Relaxed surfaces of Zr13C18Nb6O2 (R-3m)

Miller indices refer to the conventional cell with roughly a = 3.3 Å, c = 155.6 Å. A slab's termination, or an adsorbate's site, needn't be the most stable one. Unless it was free, the lattice is the bulk crystal's, which may come from another functional.

A (0001) slab (18 C, 6 Nb, 2 O and 13 Zr atoms), relaxed in RPBE:
39
Lattice="3.2875 0 0 -1.6437 2.847 0 0 0 65.3681" pbc="T T F"
O 0 0 7.504
Zr 0 1.898 8.454
C 1.644 0.949 9.866
Zr 0 0 11.247
C 0 1.898 12.628
Zr 1.644 0.949 14.004
C 0 0 15.393
Zr 0 1.898 16.754
C 1.644 0.949 18.157
Nb 0 0 19.424
C 0 1.898 20.684
Zr 1.644 0.949 22.075
C 0 0 23.464
Nb 0 1.898 24.724
C 1.644 0.949 25.99
Zr 0 0 27.38
C 0 1.898 28.766
Nb 1.644 0.949 30.031
C 0 0 31.295
Zr 0 1.898 32.684
C 1.644 0.949 34.073
Nb 0 0 35.337
C 0 1.898 36.602
Zr 1.644 0.949 37.988
C 0 0 39.378
Nb 0 1.898 40.644
C 1.644 0.949 41.904
Zr 0 0 43.293
C 0 1.898 44.684
Nb 1.644 0.949 45.944
C 0 0 47.211
Zr 0 1.898 48.614
C 1.644 0.949 49.975
Zr 0 0 51.364
C 0 1.898 52.741
Zr 1.644 0.949 54.121
C 0 0 55.502
Zr 0 1.898 56.914
O 1.644 0.949 57.864

A (0001) slab with F added as an adsorbate (72 C, 1 F, 24 Nb, 8 O and 52 Zr atoms), relaxed in RPBE with the first 80 atoms held:
157
Lattice="6.575 0 0 -3.2875 5.6941 0 0 0 65.3681" pbc="T T F"
O 0 0 6.254
O 3.287 0 6.254
O -1.644 2.847 6.254
O 1.644 2.847 6.254
Zr 0 1.898 7.204
Zr 3.287 1.898 7.204
Zr -1.644 4.745 7.204
Zr 1.644 4.745 7.204
C 1.644 0.949 8.616
C 4.931 0.949 8.616
C 0 3.796 8.616
C 3.287 3.796 8.616
Zr 0 0 9.997
Zr 3.287 0 9.997
Zr -1.644 2.847 9.997
Zr 1.644 2.847 9.997
C 0 1.898 11.378
C 3.287 1.898 11.378
C -1.644 4.745 11.378
C 1.644 4.745 11.378
Zr 1.644 0.949 12.754
Zr 4.931 0.949 12.754
Zr 0 3.796 12.754
Zr 3.287 3.796 12.754
C 0 0 14.143
C 3.287 0 14.143
C -1.644 2.847 14.143
C 1.644 2.847 14.143
Zr 0 1.898 15.504
Zr 3.287 1.898 15.504
Zr -1.644 4.745 15.504
Zr 1.644 4.745 15.504
C 1.644 0.949 16.907
C 4.931 0.949 16.907
C 0 3.796 16.907
C 3.287 3.796 16.907
Nb 0 0 18.174
Nb 3.287 0 18.174
Nb -1.644 2.847 18.174
Nb 1.644 2.847 18.174
C 0 1.898 19.434
C 3.287 1.898 19.434
C -1.644 4.745 19.434
C 1.644 4.745 19.434
Zr 1.644 0.949 20.825
Zr 4.931 0.949 20.825
Zr 0 3.796 20.825
Zr 3.287 3.796 20.825
C 0 0 22.214
C 3.287 0 22.214
C -1.644 2.847 22.214
C 1.644 2.847 22.214
Nb 0 1.898 23.474
Nb 3.287 1.898 23.474
Nb -1.644 4.745 23.474
Nb 1.644 4.745 23.474
C 1.644 0.949 24.74
C 4.931 0.949 24.74
C 0 3.796 24.74
C 3.287 3.796 24.74
Zr 0 0 26.13
Zr 3.287 0 26.13
Zr -1.644 2.847 26.13
Zr 1.644 2.847 26.13
C 0 1.898 27.516
C 3.287 1.898 27.516
C -1.644 4.745 27.516
C 1.644 4.745 27.516
Nb 1.644 0.949 28.781
Nb 4.931 0.949 28.781
Nb 0 3.796 28.781
Nb 3.287 3.796 28.781
C 0 0 30.045
C 3.287 0 30.045
C -1.644 2.847 30.045
C 1.644 2.847 30.045
Zr 0 1.898 31.434
Zr 3.287 1.898 31.434
Zr -1.644 4.745 31.434
Zr 1.644 4.745 31.434
C 1.644 0.949 32.823
C 4.931 0.949 32.823
C 0 3.796 32.823
C 3.287 3.796 32.823
Nb 0 0 34.087
Nb 3.287 0 34.087
Nb -1.644 2.847 34.087
Nb 1.644 2.847 34.087
C 0 1.898 35.356
C 3.287 1.898 35.356
C -1.644 4.745 35.356
C 1.644 4.745 35.356
Zr 1.644 0.949 36.748
Zr 4.931 0.949 36.748
Zr 0 3.796 36.748
Zr 3.287 3.796 36.748
C 0 0 38.128
C 3.287 0 38.128
C -1.644 2.847 38.128
C 1.644 2.847 38.128
Nb 0 1.898 39.402
Nb 3.288 1.898 39.402
Nb -1.644 4.745 39.401
Nb 1.644 4.745 39.402
C 1.644 0.949 40.664
C 4.931 0.949 40.663
C 0 3.796 40.664
C 3.287 3.796 40.664
Zr 0 0 42.043
Zr 3.288 0 42.043
Zr -1.644 2.847 42.043
Zr 1.644 2.847 42.044
C 0 1.898 43.443
C 3.288 1.898 43.443
C -1.644 4.745 43.443
C 1.644 4.745 43.443
Nb 1.644 0.949 44.702
Nb 4.931 0.949 44.702
Nb 0 3.796 44.702
Nb 3.287 3.796 44.702
C 0 0 45.97
C 3.287 0 45.97
C -1.644 2.848 45.97
C 1.644 2.847 45.969
Zr -0.001 1.898 47.377
Zr 3.288 1.898 47.377
Zr -1.644 4.745 47.373
Zr 1.644 4.746 47.377
C 1.644 0.949 48.734
C 4.931 0.949 48.73
C 0 3.796 48.734
C 3.287 3.796 48.734
Zr -1.644 2.848 50.131
Zr 1.644 2.847 50.133
Zr -3.286 5.693 50.131
Zr -0.001 5.693 50.131
C -0.001 1.897 51.49
C 3.289 1.897 51.49
C -1.644 4.745 51.494
C 1.644 4.746 51.49
Zr 1.644 0.937 52.913
Zr 4.931 0.949 52.891
Zr -0.01 3.802 52.913
Zr 3.298 3.802 52.913
C 3.293 0.003 54.246
C 6.569 0.003 54.246
C 1.644 2.847 54.193
C 4.931 2.841 54.246
Zr -0.01 1.892 55.635
Zr 3.297 1.892 55.635
Zr 1.644 4.757 55.635
Zr -1.644 4.745 56.235
O 4.931 0.949 56.578
O 1.644 1.092 56.6
O 0.124 3.725 56.6
O 3.164 3.725 56.6
F -1.644 4.745 58.177

A (0001) slab (72 C, 24 Nb, 8 O and 52 Zr atoms), relaxed in RPBE with the first 80 atoms held:
156
Lattice="6.575 0 0 -3.2875 5.6941 0 0 0 65.3681" pbc="T T F"
O 0 0 6.254
O 3.287 0 6.254
O -1.644 2.847 6.254
O 1.644 2.847 6.254
Zr 0 1.898 7.204
Zr 3.287 1.898 7.204
Zr -1.644 4.745 7.204
Zr 1.644 4.745 7.204
C 1.644 0.949 8.616
C 4.931 0.949 8.616
C 0 3.796 8.616
C 3.287 3.796 8.616
Zr 0 0 9.997
Zr 3.287 0 9.997
Zr -1.644 2.847 9.997
Zr 1.644 2.847 9.997
C 0 1.898 11.378
C 3.287 1.898 11.378
C -1.644 4.745 11.378
C 1.644 4.745 11.378
Zr 1.644 0.949 12.754
Zr 4.931 0.949 12.754
Zr 0 3.796 12.754
Zr 3.287 3.796 12.754
C 0 0 14.143
C 3.287 0 14.143
C -1.644 2.847 14.143
C 1.644 2.847 14.143
Zr 0 1.898 15.504
Zr 3.287 1.898 15.504
Zr -1.644 4.745 15.504
Zr 1.644 4.745 15.504
C 1.644 0.949 16.907
C 4.931 0.949 16.907
C 0 3.796 16.907
C 3.287 3.796 16.907
Nb 0 0 18.174
Nb 3.287 0 18.174
Nb -1.644 2.847 18.174
Nb 1.644 2.847 18.174
C 0 1.898 19.434
C 3.287 1.898 19.434
C -1.644 4.745 19.434
C 1.644 4.745 19.434
Zr 1.644 0.949 20.825
Zr 4.931 0.949 20.825
Zr 0 3.796 20.825
Zr 3.287 3.796 20.825
C 0 0 22.214
C 3.287 0 22.214
C -1.644 2.847 22.214
C 1.644 2.847 22.214
Nb 0 1.898 23.474
Nb 3.287 1.898 23.474
Nb -1.644 4.745 23.474
Nb 1.644 4.745 23.474
C 1.644 0.949 24.74
C 4.931 0.949 24.74
C 0 3.796 24.74
C 3.287 3.796 24.74
Zr 0 0 26.13
Zr 3.287 0 26.13
Zr -1.644 2.847 26.13
Zr 1.644 2.847 26.13
C 0 1.898 27.516
C 3.287 1.898 27.516
C -1.644 4.745 27.516
C 1.644 4.745 27.516
Nb 1.644 0.949 28.781
Nb 4.931 0.949 28.781
Nb 0 3.796 28.781
Nb 3.287 3.796 28.781
C 0 0 30.045
C 3.287 0 30.045
C -1.644 2.847 30.045
C 1.644 2.847 30.045
Zr 0 1.898 31.434
Zr 3.287 1.898 31.434
Zr -1.644 4.745 31.434
Zr 1.644 4.745 31.434
C 1.644 0.949 32.822
C 4.931 0.949 32.822
C 0 3.796 32.822
C 3.287 3.796 32.822
Nb 0 0 34.084
Nb 3.287 0 34.084
Nb -1.644 2.847 34.084
Nb 1.644 2.847 34.084
C 0 1.898 35.353
C 3.287 1.898 35.353
C -1.644 4.745 35.353
C 1.644 4.745 35.353
Zr 1.644 0.949 36.742
Zr 4.931 0.949 36.741
Zr 0 3.796 36.742
Zr 3.287 3.796 36.742
C 0 0 38.121
C 3.287 0 38.121
C -1.644 2.847 38.121
C 1.644 2.847 38.121
Nb 0 1.898 39.397
Nb 3.288 1.898 39.397
Nb -1.644 4.745 39.397
Nb 1.644 4.745 39.397
C 1.644 0.949 40.653
C 4.931 0.949 40.653
C 0 3.796 40.653
C 3.287 3.796 40.653
Zr 0 0 42.032
Zr 3.288 0 42.032
Zr -1.644 2.847 42.032
Zr 1.644 2.847 42.032
C 0 1.898 43.43
C 3.288 1.898 43.43
C -1.644 4.745 43.43
C 1.644 4.745 43.43
Nb 1.644 0.949 44.685
Nb 4.931 0.949 44.686
Nb 0 3.796 44.685
Nb 3.288 3.796 44.685
C 0 0 45.949
C 3.288 0 45.949
C -1.644 2.847 45.949
C 1.644 2.847 45.95
Zr 0 1.898 47.355
Zr 3.287 1.898 47.355
Zr -1.644 4.745 47.355
Zr 1.644 4.745 47.355
C 1.644 0.949 48.709
C 4.931 0.949 48.709
C 0 3.796 48.709
C 3.288 3.796 48.709
Zr 0 0 50.097
Zr 3.288 0 50.097
Zr -1.644 2.847 50.097
Zr 1.644 2.847 50.098
C 0 1.898 51.469
C 3.287 1.898 51.469
C -1.644 4.745 51.47
C 1.644 4.745 51.469
Zr 1.644 0.949 52.847
Zr 4.931 0.949 52.848
Zr 0 3.796 52.847
Zr 3.288 3.796 52.847
C 3.288 0.001 54.225
C 6.574 0.001 54.225
C 1.644 2.847 54.228
C 4.931 2.846 54.225
Zr 0 1.898 55.636
Zr 3.287 1.898 55.636
Zr -1.644 4.745 55.639
Zr 1.644 4.745 55.636
O 1.644 0.947 56.587
O 4.931 0.949 56.588
O -0.002 3.797 56.587
O 3.29 3.797 56.587
